Relaxed structures: CuZn(110) on Ti-ended Ti3SiC2(0001) (312 MAX structure)

The metal film is strained to fit the substrate, and the learned potential PET-MAD placed it. DFT then relaxed the substrate's upper half and the film's two nearest planes, with the rest of the film rigid.

The strained film alone (28 Cu and 28 Zn atoms), relaxed in r2SCAN+rVV10:
56
Lattice="4.5923 -2.6514 0 10.7153 13.2568 0 0 0 35.1563" pbc="T T F"
Zn 4.81 -2.002 23.537
Zn 4.331 1.087 23.487
Zn 3.999 4.009 23.509
Zn 8.051 4.466 23.516
Zn 7.682 7.466 23.511
Zn 11.776 7.874 23.513
Zn 11.399 10.857 23.506
Cu 2.034 2.422 23.634
Cu 6.288 2.65 23.638
Cu 5.768 5.826 23.642
Cu 9.961 6.101 23.643
Cu 9.48 9.232 23.642
Cu 13.699 9.502 23.626
Cu 2.521 -0.679 23.663
Cu 4.581 -0.466 25.523
Cu 8.329 2.918 25.519
Zn 6.031 4.243 25.533
Zn 9.737 7.664 25.543
Cu 7.444 8.991 25.534
Zn 2.294 0.873 25.552
Zn 6.467 1.219 25.599
Cu 4.17 2.54 25.567
Zn 10.176 4.637 25.59
Cu 7.878 5.962 25.558
Cu 11.585 9.373 25.554
Zn 9.296 10.701 25.587
Zn 13.46 11.059 25.571
Cu 11.174 12.389 25.553
Zn 4.822 -1.996 27.526
Cu 2.526 -0.67 27.526
Zn 4.384 1.034 27.526
Cu 2.088 2.36 27.526
Cu 6.243 2.739 27.526
Zn 3.947 4.064 27.526
Zn 8.102 4.443 27.526
Cu 5.806 5.769 27.526
Cu 9.961 6.147 27.526
Zn 7.665 7.473 27.526
Zn 11.82 7.852 27.526
Cu 9.523 9.178 27.526
Cu 13.678 9.556 27.526
Zn 11.382 10.882 27.526
Cu 4.603 -0.481 29.581
Zn 2.307 0.845 29.581
Zn 6.462 1.224 29.581
Cu 4.166 2.549 29.581
Cu 8.321 2.928 29.581
Zn 6.024 4.254 29.581
Zn 10.179 4.632 29.581
Cu 7.883 5.958 29.581
Zn 9.742 7.663 29.581
Cu 7.446 8.988 29.581
Cu 11.601 9.367 29.581
Zn 9.305 10.693 29.581
Zn 13.46 11.071 29.581
Cu 11.164 12.397 29.581

The substrate's slab alone (44 C, 22 Si and 66 Ti atoms), relaxed in r2SCAN+rVV10:
132
Lattice="4.5923 -2.6514 0 10.7153 13.2568 0 0 0 35.1563" pbc="T T F"
Si 3.06 -0.002 5.5
Si 6.122 -0.002 5.5
Si 4.591 2.65 5.5
Si 7.652 2.65 5.5
Si 6.121 5.301 5.5
Si 9.183 5.301 5.5
Si 7.652 7.952 5.5
Si 10.714 7.952 5.5
Si 9.183 10.604 5.5
Si 12.245 10.604 5.5
Si 10.714 13.255 5.5
Ti 3.061 -1.768 7.644
Ti 1.531 0.884 7.644
Ti 4.592 0.884 7.644
Ti 3.061 3.535 7.644
Ti 6.123 3.535 7.644
Ti 9.184 3.535 7.644
Ti 7.654 6.186 7.644
Ti 10.715 6.186 7.644
Ti 9.184 8.838 7.644
Ti 12.246 8.838 7.644
Ti 10.715 11.489 7.644
C 1.531 -0.884 8.748
C 4.592 -0.884 8.748
C 3.062 1.767 8.748
C 6.123 1.767 8.748
C 4.592 4.419 8.748
C 7.654 4.419 8.748
C 6.123 7.07 8.748
C 9.185 7.07 8.748
C 12.246 7.07 8.748
C 10.715 9.721 8.748
C 13.777 9.721 8.748
Ti 0 0 10.032
Ti 3.062 0 10.032
Ti 6.123 0 10.032
Ti 4.592 2.651 10.032
Ti 7.654 2.651 10.032
Ti 6.123 5.303 10.032
Ti 9.185 5.303 10.032
Ti 7.654 7.954 10.032
Ti 10.715 7.954 10.032
Ti 9.185 10.605 10.032
Ti 12.246 10.605 10.032
C 3.061 -1.768 11.312
C 1.531 0.884 11.312
C 4.592 0.884 11.312
C 3.061 3.535 11.312
C 6.123 3.535 11.312
C 9.185 3.535 11.312
C 7.654 6.186 11.312
C 10.715 6.186 11.312
C 9.184 8.838 11.312
C 12.246 8.838 11.312
C 10.715 11.489 11.312
Ti 1.531 -0.884 12.421
Ti 4.592 -0.884 12.421
Ti 3.062 1.768 12.421
Ti 6.123 1.768 12.421
Ti 4.592 4.419 12.421
Ti 7.654 4.419 12.421
Ti 6.123 7.07 12.421
Ti 9.185 7.07 12.421
Ti 12.246 7.07 12.421
Ti 10.715 9.722 12.421
Ti 13.777 9.722 12.421
Si 0 0 14.446
Si 3.062 0 14.446
Si 6.123 0 14.446
Si 4.592 2.651 14.446
Si 7.654 2.651 14.446
Si 6.123 5.303 14.446
Si 9.185 5.303 14.446
Si 7.654 7.954 14.446
Si 10.715 7.954 14.446
Si 9.185 10.605 14.446
Si 12.246 10.605 14.446
Ti 1.531 -0.884 16.487
Ti 4.593 -0.884 16.487
Ti 3.062 1.767 16.487
Ti 6.123 1.767 16.487
Ti 4.593 4.418 16.487
Ti 7.654 4.418 16.487
Ti 6.123 7.07 16.487
Ti 9.185 7.07 16.487
Ti 12.246 7.07 16.487
Ti 10.716 9.721 16.487
Ti 13.777 9.721 16.487
C 3.062 -1.768 17.59
C 1.531 0.883 17.59
C 4.593 0.883 17.59
C 3.062 3.534 17.59
C 6.123 3.534 17.59
C 9.185 3.534 17.59
C 7.654 6.186 17.59
C 10.716 6.186 17.59
C 9.185 8.837 17.59
C 12.246 8.837 17.59
C 10.716 11.488 17.59
Ti 0.001 -0.001 18.853
Ti 3.062 -0.001 18.853
Ti 6.124 -0.001 18.853
Ti 4.593 2.651 18.853
Ti 7.655 2.651 18.853
Ti 6.124 5.302 18.853
Ti 9.185 5.302 18.853
Ti 7.655 7.953 18.853
Ti 10.716 7.953 18.853
Ti 9.185 10.605 18.853
Ti 12.247 10.605 18.853
C 1.532 -0.885 20.187
C 4.593 -0.885 20.187
C 3.062 1.767 20.187
C 6.124 1.767 20.187
C 4.593 4.418 20.187
C 7.655 4.418 20.187
C 6.124 7.069 20.187
C 9.185 7.069 20.187
C 12.247 7.069 20.187
C 10.716 9.721 20.187
C 13.778 9.721 20.187
Ti 3.063 -1.769 21.218
Ti 1.532 0.883 21.218
Ti 4.593 0.883 21.218
Ti 3.063 3.534 21.218
Ti 6.124 3.534 21.218
Ti 9.186 3.534 21.218
Ti 7.655 6.185 21.218
Ti 10.716 6.185 21.218
Ti 9.186 8.837 21.218
Ti 12.247 8.837 21.218
Ti 10.716 11.488 21.218

The strained film alone (28 Cu and 28 Zn atoms), relaxed in r2SCAN+rVV10:
56
Lattice="4.5923 -2.6514 0 10.7153 13.2568 0 0 0 35.1563" pbc="T T F"
Zn 4.657 -1.611 23.571
Zn 4.22 1.42 23.571
Zn 3.783 4.45 23.571
Zn 7.937 4.829 23.571
Zn 7.5 7.859 23.571
Zn 11.655 8.237 23.571
Zn 11.218 11.267 23.571
Cu 2.361 -0.285 23.713
Cu 6.516 0.094 23.713
Cu 6.079 3.124 23.713
Cu 5.641 6.154 23.713
Cu 9.796 6.533 23.713
Cu 9.359 9.563 23.713
Cu 13.514 9.942 23.713
Cu 4.438 -0.095 25.604
Zn 2.142 1.231 25.634
Zn 6.297 1.609 25.634
Cu 4.001 2.935 25.604
Cu 8.156 3.314 25.604
Zn 5.86 4.64 25.634
Zn 10.015 5.018 25.634
Cu 7.718 6.344 25.604
Cu 11.873 6.723 25.604
Zn 9.577 8.048 25.634
Cu 11.436 9.753 25.604
Zn 9.14 11.079 25.634
Zn 13.295 11.457 25.634
Cu 10.999 12.783 25.604
Zn 4.659 -1.608 27.591
Cu 2.363 -0.283 27.591
Cu 6.517 0.096 27.591
Zn 4.221 1.422 27.591
Cu 6.08 3.126 27.591
Zn 3.784 4.452 27.591
Zn 7.939 4.831 27.591
Cu 5.643 6.156 27.591
Cu 9.798 6.535 27.591
Zn 7.502 7.861 27.591
Zn 11.656 8.24 27.591
Cu 9.36 9.565 27.591
Cu 13.515 9.944 27.591
Zn 11.219 11.27 27.591
Cu 4.44 -0.093 29.646
Zn 2.144 1.232 29.646
Zn 6.299 1.611 29.646
Cu 4.003 2.937 29.646
Cu 8.158 3.315 29.646
Zn 5.861 4.641 29.646
Zn 10.016 5.02 29.646
Cu 7.72 6.346 29.646
Cu 11.875 6.724 29.646
Zn 9.579 8.05 29.646
Cu 11.438 9.755 29.646
Zn 9.142 11.08 29.646
Zn 13.297 11.459 29.646
Cu 11.001 12.785 29.646
